Relaxed point defects in YGe (Cmcm)

Each is one defect in a periodic cell, named by the atoms that it adds and removes. Nearby atoms may have rearranged, and its site needn't be the most stable one. Unless it was free, the lattice is the bulk crystal's, which may come from another functional.

Sb in place of one Y atom (Ge24SbY23), relaxed in r2SCAN:
48
Lattice="0 10.7286 0 -6.4285 5.3643 -7.9107 0 -21.4572 15.8213" pbc="T T T"
Y -4.325 9.213 -4.999
Ge -4.274 6.143 -4.924
Y -4.267 1.474 -2.957
Ge -4.249 4.427 -2.951
Y -4.33 -1.529 -1.004
Ge -2.154 0.778 -1.009
Ge -4.294 6.24 -1.006
Y -2.103 3.849 -0.934
Ge -2.197 -0.915 0.989
Y -4.323 1.444 0.989
Sb 0 2.192 0.989
Ge -4.281 4.395 0.989
Ge 0 4.84 0.989
Y -2.194 6.881 0.989
Y 0 -1.412 2.927
Y -2.103 3.849 2.911
Ge -4.294 -4.489 2.984
Y -4.33 -1.529 2.981
Ge -2.154 0.778 2.987
Ge 0 6.381 3.019
Y -4.267 -9.255 4.935
Ge -4.249 -6.302 4.928
Ge 0 -6.27 4.904
Y 0 1.467 4.895
Y -2.161 -3.89 4.954
Ge -2.179 -0.937 4.96
Ge -2.135 -9.853 6.905
Y -2.099 -6.893 6.907
Ge -4.274 -4.586 6.902
Ge 0 -4.464 6.905
Y 0 -1.514 6.914
Y -4.325 -12.244 6.977
Ge -2.148 -11.698 8.899
Y 0 -9.285 8.899
Y -4.235 -9.212 8.899
Ge -4.232 -6.279 8.899
Ge 0 -6.319 8.899
Y -2.106 -3.92 8.899
Y 0 -12.242 10.885
Ge -2.135 -9.853 10.894
Y -2.099 -6.893 10.892
Ge 0 -4.464 10.894
Y -2.161 -14.619 12.845
Ge -2.179 -11.666 12.839
Ge 0 -16.999 12.895
Y 0 -9.261 12.904
Ge 0 -15.076 14.78
Y 0 -12.141 14.872

Sb in place of one Ge atom (Ge23SbY24), relaxed in r2SCAN:
48
Lattice="0 10.7286 0 -6.4285 5.3643 -7.9107 0 -21.4572 15.8213" pbc="T T T"
Y -6.423 6.751 -6.92
Sb -6.423 9.733 -6.919
Y -6.423 3.892 -4.935
Ge -4.286 6.278 -4.94
Y -4.241 9.235 -4.885
Ge -6.424 11.741 -4.842
Ge -4.292 4.466 -2.974
Ge -6.423 -0.893 -2.943
Y -4.27 1.497 -2.946
Y -6.423 6.859 -2.947
Y -4.273 -1.487 -0.981
Ge -6.423 0.898 -0.967
Ge -2.133 0.913 -0.99
Y -6.423 3.882 -0.977
Y -2.176 3.871 -1.043
Ge -4.276 6.278 -0.983
Y -6.423 -3.879 0.99
Ge -6.423 -0.902 0.99
Ge -2.14 -0.923 0.991
Y -4.27 1.484 0.991
Ge -4.275 4.454 0.991
Y -2.121 6.849 0.991
Ge -6.423 0.899 2.947
Y -6.423 -6.846 2.958
Ge -4.276 -4.452 2.964
Y -4.273 -1.487 2.963
Ge -2.133 0.913 2.971
Y -2.177 3.871 3.025
Ge -6.423 -11.623 4.924
Y -4.271 -9.231 4.927
Y -6.423 -3.869 4.928
Ge -2.126 -0.898 4.937
Ge -4.292 -6.262 4.956
Y -2.148 -3.867 4.965
Ge -6.424 -9.717 6.824
Y -4.242 -12.222 6.867
Ge -2.141 -9.816 6.929
Y -2.145 -6.851 6.929
Y -6.423 -6.837 6.917
Ge -4.286 -4.451 6.921
Ge -2.144 -11.639 8.902
Y -4.298 -9.243 8.901
Ge -4.279 -6.288 8.901
Y -2.148 -3.88 8.901
Ge -2.141 -9.816 10.874
Y -2.145 -6.851 10.874
Y -2.147 -14.596 12.837
Ge -2.125 -11.626 12.866

One interstitial H atom (Ge16HY16), relaxed in r2SCAN with the lattice free:
33
Lattice="-8.5393 0 0 4.2696 0 -7.9167 8.5392 -10.7628 0" pbc="T T T"
Y 4.319 -9.232 -6.961
Y 8.48 -9.232 -6.961
H 6.4 -8.189 -6.961
Ge 4.233 -6.225 -6.961
Ge 8.567 -6.225 -6.961
Y 2.13 -3.859 -6.961
Y 6.4 -3.876 -6.961
Ge -2.14 -0.897 -6.961
Ge 2.13 -0.9 -6.961
Ge 2.13 -9.841 -5.002
Y 2.13 -6.873 -4.986
Y 6.4 -6.907 -5.045
Ge -0.003 -4.464 -4.976
Ge 4.263 -4.464 -4.976
Y -4.284 -1.498 -4.985
Y 0.005 -1.498 -4.985
Ge 6.4 -9.949 -4.904
Y 4.265 -9.276 -3.002
Y 8.535 -9.276 -3.002
Ge -0.005 -6.313 -3.002
Ge 4.265 -6.313 -3.002
Y -2.14 -3.912 -3.008
Y 2.13 -3.912 -2.997
Ge -2.14 -0.941 -2.995
Ge 2.13 -0.941 -3.01
Ge 2.13 -9.949 -1.101
Ge 6.4 -9.841 -1.002
Y -2.14 -6.873 -1.019
Y 2.13 -6.906 -0.959
Ge -4.273 -4.464 -1.029
Ge -0.006 -4.464 -1.029
Y -4.265 -1.498 -1.02
Y -0.014 -1.498 -1.02

As in place of one Y atom (AsGe24Y23), relaxed in r2SCAN:
48
Lattice="0 10.7286 0 -6.4285 5.3643 -7.9107 0 -21.4572 15.8213" pbc="T T T"
Y -4.37 9.189 -5.018
Ge -4.306 6.132 -4.932
Y -4.257 1.465 -2.942
Ge -4.241 4.42 -2.948
Y -4.32 -1.537 -0.999
Ge -2.122 0.768 -1.001
Ge -4.284 6.228 -0.999
Y -2.058 3.824 -0.915
Ge -2.18 -0.894 0.989
Y -4.317 1.434 0.989
As 0 2.543 0.989
Ge -4.259 4.381 0.989
Ge 0 4.925 0.989
Y -2.189 6.897 0.989
Y 0 -1.429 2.949
Y -2.058 3.824 2.893
Ge -4.284 -4.501 2.977
Y -4.32 -1.537 2.977
Ge -2.122 0.768 2.978
Ge 0 6.39 3.044
Y -4.257 -9.263 4.92
Ge -4.241 -6.309 4.926
Ge 0 -6.295 4.924
Y 0 1.445 4.934
Y -2.171 -3.899 4.969
Ge -2.188 -0.944 4.963
Ge -2.145 -9.865 6.911
Y -2.108 -6.901 6.911
Ge -4.306 -4.597 6.91
Ge 0 -4.481 6.913
Y 0 -1.526 6.927
Y -4.37 -12.269 6.996
Ge -2.169 -11.712 8.899
Y 0 -9.297 8.899
Y -4.239 -9.196 8.899
Ge -4.249 -6.258 8.899
Ge 0 -6.316 8.899
Y -2.112 -3.931 8.899
Y 0 -12.254 10.872
Ge -2.145 -9.865 10.888
Y -2.108 -6.901 10.888
Ge 0 -4.481 10.886
Y -2.171 -14.628 12.83
Ge -2.188 -11.673 12.836
Ge 0 -17.024 12.875
Y 0 -9.283 12.865
Ge 0 -15.067 14.755
Y 0 -12.157 14.85

As in place of one Ge atom (AsGe23Y24), relaxed in r2SCAN:
48
Lattice="0 10.7286 0 -6.4285 5.3643 -7.9107 0 -21.4572 15.8213" pbc="T T T"
Y -6.424 6.803 -6.92
As -6.424 9.664 -6.919
Y -6.424 3.891 -4.918
Ge -4.292 6.28 -4.933
Y -4.321 9.25 -4.943
Ge -6.423 11.729 -4.825
Ge -6.423 -0.896 -2.931
Y -4.269 1.501 -2.943
Ge -4.274 4.47 -2.945
Y -6.423 6.856 -2.925
Y -4.263 -1.486 -0.98
Ge -6.423 0.896 -0.958
Ge -2.126 0.916 -0.997
Y -6.423 3.886 -0.96
Y -2.096 3.886 -0.985
Ge -4.26 6.278 -0.973
Y -6.423 -3.878 0.99
Ge -6.423 -0.901 0.99
Ge -2.126 -0.933 0.991
Y -4.257 1.485 0.991
Ge -4.252 4.455 0.991
Y -2.072 6.824 0.991
Y -6.423 -6.843 2.941
Ge -6.423 0.898 2.938
Ge -4.26 -4.45 2.955
Y -4.263 -1.485 2.962
Ge -2.126 0.917 2.978
Y -2.097 3.886 2.967
Ge -6.423 -11.625 4.912
Y -4.27 -9.227 4.925
Ge -4.275 -6.259 4.927
Y -6.423 -3.872 4.907
Y -2.149 -3.863 4.968
Ge -2.143 -0.894 4.966
Ge -6.423 -9.728 6.807
Y -4.322 -12.207 6.925
Ge -2.157 -9.815 6.938
Y -6.424 -6.838 6.9
Y -2.155 -6.85 6.931
Ge -4.293 -4.448 6.915
Ge -2.166 -11.638 8.902
Y -4.347 -9.269 8.901
Ge -4.292 -6.296 8.901
Y -2.161 -3.879 8.901
Ge -2.157 -9.815 10.865
Y -2.155 -6.849 10.872
Y -2.148 -14.592 12.835
Ge -2.143 -11.623 12.837

Ga in place of one Y atom (GaGe24Y23), relaxed in r2SCAN:
48
Lattice="0 10.7286 0 -6.4285 5.3643 -7.9107 0 -21.4572 15.8213" pbc="T T T"
Ge -4.276 6.223 -4.965
Y -4.301 9.211 -4.993
Y -4.288 1.481 -2.985
Ge -4.259 4.453 -2.961
Y -4.322 -1.493 -1.003
Ge -2.152 0.858 -0.968
Ge -4.291 6.253 -0.999
Y -2.128 3.847 -0.94
Ge -2.21 -0.925 0.989
Y -4.343 1.473 0.989
Ga 0 1.607 0.989
Ge -4.295 4.434 0.989
Ge 0 4.617 0.989
Y -2.166 6.871 0.989
Y 0 -1.374 2.899
Ge -2.152 0.858 2.946
Y -2.128 3.847 2.918
Ge -4.291 -4.475 2.976
Y -4.322 -1.493 2.981
Ge 0 6.329 2.963
Ge -4.259 -6.275 4.939
Ge 0 -6.3 4.875
Y -2.141 -3.884 4.925
Ge -2.17 -0.911 4.95
Y 0 1.475 4.915
Y -4.288 -9.248 4.963
Ge -2.137 -9.84 6.912
Y -2.106 -6.857 6.908
Ge -4.276 -4.506 6.942
Ge 0 -4.437 6.893
Y 0 -1.498 6.893
Y -4.301 -12.246 6.971
Ge -2.134 -11.659 8.899
Y 0 -9.26 8.899
Y -4.263 -9.222 8.899
Ge -4.218 -6.289 8.899
Ge 0 -6.285 8.899
Y -2.086 -3.892 8.899
Y 0 -12.226 10.906
Ge -2.137 -9.84 10.887
Y -2.106 -6.857 10.891
Ge 0 -4.437 10.906
Ge -2.17 -11.64 12.849
Ge 0 -17.029 12.924
Y -2.141 -14.612 12.874
Y 0 -9.254 12.884
Ge 0 -15.129 14.836
Y 0 -12.102 14.9

Ga in place of one Ge atom (GaGe23Y24), relaxed in r2SCAN:
48
Lattice="0 10.7286 0 -6.4285 5.3643 -7.9107 0 -21.4572 15.8213" pbc="T T T"
Ge -4.281 6.268 -4.946
Y -4.272 9.237 -4.943
Y -4.292 1.487 -2.968
Ge -4.287 4.454 -2.971
Y -4.293 -1.485 -0.992
Ge -2.148 0.904 -0.987
Y -2.156 3.873 -0.99
Ge -4.289 6.27 -0.994
Ge -2.147 -0.906 0.989
Y -4.295 1.489 0.989
Y 0 1.484 0.989
Ge -4.291 4.467 0.989
Ga 0 4.507 0.989
Y -2.162 6.86 0.989
Ge 0 6.232 2.936
Ge -4.289 -4.459 2.972
Y -4.293 -1.485 2.97
Y 0 -1.491 2.963
Ge -2.148 0.904 2.965
Y -2.156 3.873 2.967
Y -4.292 -9.242 4.946
Ge -4.287 -6.275 4.949
Ge 0 -6.274 4.924
Y -2.136 -3.877 4.943
Ge -2.142 -0.91 4.94
Y 0 1.488 4.932
Y -4.272 -12.22 6.921
Ge -2.14 -9.823 6.916
Y -2.135 -6.85 6.919
Ge -4.281 -4.46 6.924
Ge 0 -4.442 6.918
Y 0 -1.483 6.915
Ge -2.138 -11.626 8.899
Y -4.267 -9.233 8.899
Y 0 -9.236 8.899
Ge -4.281 -6.271 8.899
Ge 0 -6.271 8.899
Y -2.134 -3.875 8.899
Y 0 -12.212 10.884
Ge -2.14 -9.823 10.883
Y -2.135 -6.85 10.88
Ge 0 -4.442 10.881
Ge 0 -17.002 12.875
Y -2.136 -14.606 12.856
Ge -2.142 -11.639 12.859
Y 0 -9.24 12.867
Y 0 -12.22 14.836
Ge 0 -15.225 14.863

Al in place of one Y atom (AlGe24Y23), relaxed in r2SCAN:
48
Lattice="0 10.7286 0 -6.4285 5.3643 -7.9107 0 -21.4572 15.8213" pbc="T T T"
Ge -6.423 9.949 -6.923
Al -6.424 7.347 -6.465
Y -6.423 3.93 -4.975
Ge -4.345 6.265 -5.042
Y -4.29 9.242 -4.968
Ge -6.423 11.682 -4.915
Ge -6.423 -0.896 -2.981
Y -4.26 1.483 -2.959
Ge -4.264 4.438 -2.954
Y -6.423 6.848 -3.032
Y -4.295 -1.508 -0.997
Ge -6.423 0.888 -1.012
Y -2.113 3.832 -0.95
Y -6.423 3.861 -1.011
Ge -4.292 6.252 -1.007
Ge -2.076 0.835 -0.939
Y -6.423 -3.894 0.984
Ge -2.161 -0.954 0.968
Ge -6.423 -0.917 0.977
Y -4.314 1.482 0.98
Ge -4.287 4.426 0.985
Y -2.15 6.846 0.976
Ge -2.074 0.9 2.871
Y -2.128 3.877 2.943
Y -6.424 -6.86 2.976
Ge -4.289 -4.458 2.974
Y -4.286 -1.489 2.959
Ge -6.423 0.924 2.967
Y -4.249 -9.253 4.919
Ge -4.261 -6.268 4.936
Ge -6.423 -11.668 4.971
Y -6.423 -3.888 4.969
Y -2.158 -3.881 4.951
Ge -2.154 -0.926 4.957
Ge -6.423 -9.781 6.865
Ge -2.125 -9.84 6.903
Y -2.123 -6.872 6.913
Y -6.423 -6.811 6.935
Y -4.305 -12.261 6.96
Ge -4.34 -4.53 6.97
Ge -2.131 -11.667 8.895
Y -4.268 -9.247 8.887
Ge -4.257 -6.318 8.878
Y -2.104 -3.882 8.889
Ge -2.129 -9.822 10.885
Y -2.132 -6.853 10.869
Y -2.169 -14.618 12.829
Ge -2.158 -11.633 12.848

Al in place of one Ge atom (AlGe23Y24), relaxed in r2SCAN:
48
Lattice="0 10.7286 0 -6.4285 5.3643 -7.9107 0 -21.4572 15.8213" pbc="T T T"
Ge -4.278 6.263 -4.946
Y -4.257 9.231 -4.93
Y -4.295 1.488 -2.966
Ge -4.29 4.454 -2.976
Y -4.296 -1.486 -0.993
Ge -2.151 0.898 -0.987
Y -2.171 3.867 -1.003
Ge -4.293 6.27 -0.999
Ge -2.151 -0.908 0.989
Y -4.297 1.488 0.989
Y 0 1.47 0.989
Ge -4.294 4.468 0.989
Al 0 4.539 0.989
Y -2.174 6.862 0.989
Ge 0 6.233 2.933
Ge -4.293 -4.459 2.977
Y -4.296 -1.486 2.971
Y 0 -1.491 2.96
Ge -2.151 0.898 2.965
Y -2.171 3.867 2.98
Y -4.295 -9.241 4.944
Ge 0 -6.266 4.919
Y -2.134 -3.876 4.944
Ge -2.138 -0.91 4.935
Y 0 1.491 4.924
Ge -4.29 -6.275 4.954
Y -4.257 -12.226 6.908
Ge -2.136 -9.823 6.912
Y -2.132 -6.85 6.917
Ge -4.278 -4.466 6.923
Ge 0 -4.439 6.92
Y 0 -1.483 6.916
Ge -2.134 -11.625 8.899
Y -4.254 -9.231 8.899
Y 0 -9.236 8.899
Ge -4.278 -6.272 8.899
Ge 0 -6.274 8.899
Y -2.132 -3.877 8.899
Y 0 -12.211 10.883
Ge -2.136 -9.823 10.887
Y -2.132 -6.85 10.882
Ge 0 -4.439 10.879
Ge 0 -16.995 12.88
Y -2.134 -14.605 12.855
Ge -2.138 -11.639 12.864
Y 0 -9.237 12.875
Y 0 -12.219 14.839
Ge 0 -15.225 14.866

In in place of one Y atom (Ge24InY23), relaxed in r2SCAN:
48
Lattice="0 10.7286 0 -6.4285 5.3643 -7.9107 0 -21.4572 15.8213" pbc="T T T"
Ge -4.286 6.207 -4.965
Y -4.301 9.216 -4.988
Y -4.274 1.477 -2.968
Ge -4.262 4.441 -2.952
Y -4.312 -1.497 -0.995
Ge -2.142 0.843 -0.968
Ge -4.297 6.255 -1.003
Y -2.128 3.852 -0.945
Ge -2.183 -0.958 0.989
Y -4.336 1.481 0.989
In 0 1.813 0.989
Ge -4.297 4.427 0.989
Ge 0 4.704 0.989
Y -2.173 6.86 0.989
Y 0 -1.416 2.931
Ge -2.142 0.843 2.945
Y -2.128 3.852 2.923
Ge -4.297 -4.473 2.98
Y -4.312 -1.497 2.973
Ge 0 6.332 2.996
Y -4.274 -9.252 4.946
Ge -4.262 -6.287 4.929
Ge 0 -6.304 4.892
Y -2.154 -3.888 4.942
Y 0 1.476 4.897
Ge -2.166 -0.923 4.959
Ge -2.131 -9.838 6.908
Y -2.117 -6.862 6.915
Ge -4.286 -4.522 6.943
Ge 0 -4.442 6.898
Y 0 -1.501 6.897
Y -4.301 -12.241 6.965
Ge -2.131 -11.666 8.899
Y 0 -9.26 8.899
Y -4.255 -9.233 8.899
Ge -4.245 -6.322 8.899
Ge 0 -6.275 8.899
Y -2.093 -3.883 8.899
Y 0 -12.229 10.902
Ge -2.131 -9.838 10.891
Y -2.117 -6.862 10.884
Ge 0 -4.442 10.901
Ge -2.166 -11.652 12.84
Ge 0 -17.033 12.907
Y -2.154 -14.616 12.856
Y 0 -9.253 12.902
Ge 0 -15.125 14.803
Y 0 -12.145 14.868

In in place of one Ge atom (Ge23InY24), relaxed in r2SCAN:
48
Lattice="0 10.7286 0 -6.4285 5.3643 -7.9107 0 -21.4572 15.8213" pbc="T T T"
Y -6.423 6.775 -6.92
In -6.424 9.811 -6.92
Y -6.423 3.88 -4.947
Ge -4.274 6.27 -4.945
Y -4.222 9.231 -4.889
Ge -6.424 11.649 -4.922
Ge -6.423 -0.892 -2.977
Y -4.284 1.495 -2.955
Ge -4.294 4.462 -2.985
Y -6.423 6.862 -2.978
Y -4.287 -1.484 -0.987
Ge -6.423 0.921 -0.982
Ge -2.144 0.906 -0.985
Y -6.423 3.887 -0.993
Y -2.196 3.868 -1.041
Ge -4.287 6.274 -0.995
Y -6.423 -3.869 0.991
Ge -6.423 -0.899 0.991
Ge -2.148 -0.911 0.99
Y -4.288 1.49 0.991
Ge -4.288 4.469 0.991
Y -2.166 6.869 0.99
Y -6.423 -6.843 2.974
Ge -4.287 -4.457 2.976
Y -4.287 -1.485 2.968
Ge -6.423 0.92 2.963
Ge -2.144 0.905 2.966
Y -2.196 3.866 3.022
Y -4.284 -9.233 4.937
Ge -2.124 -0.903 4.927
Ge -6.423 -11.621 4.958
Ge -4.294 -6.266 4.966
Y -6.423 -3.867 4.959
Y -2.135 -3.869 4.956
Y -4.222 -12.226 6.871
Ge -6.424 -9.808 6.903
Ge -2.131 -9.819 6.916
Y -6.423 -6.848 6.929
Y -2.131 -6.848 6.924
Ge -4.274 -4.457 6.927
Ge -2.13 -11.623 8.902
Y -4.252 -9.224 8.901
Ge -4.271 -6.276 8.901
Y -2.13 -3.874 8.901
Ge -2.131 -9.821 10.886
Y -2.131 -6.849 10.879
Y -2.135 -14.598 12.847
Ge -2.124 -11.631 12.876
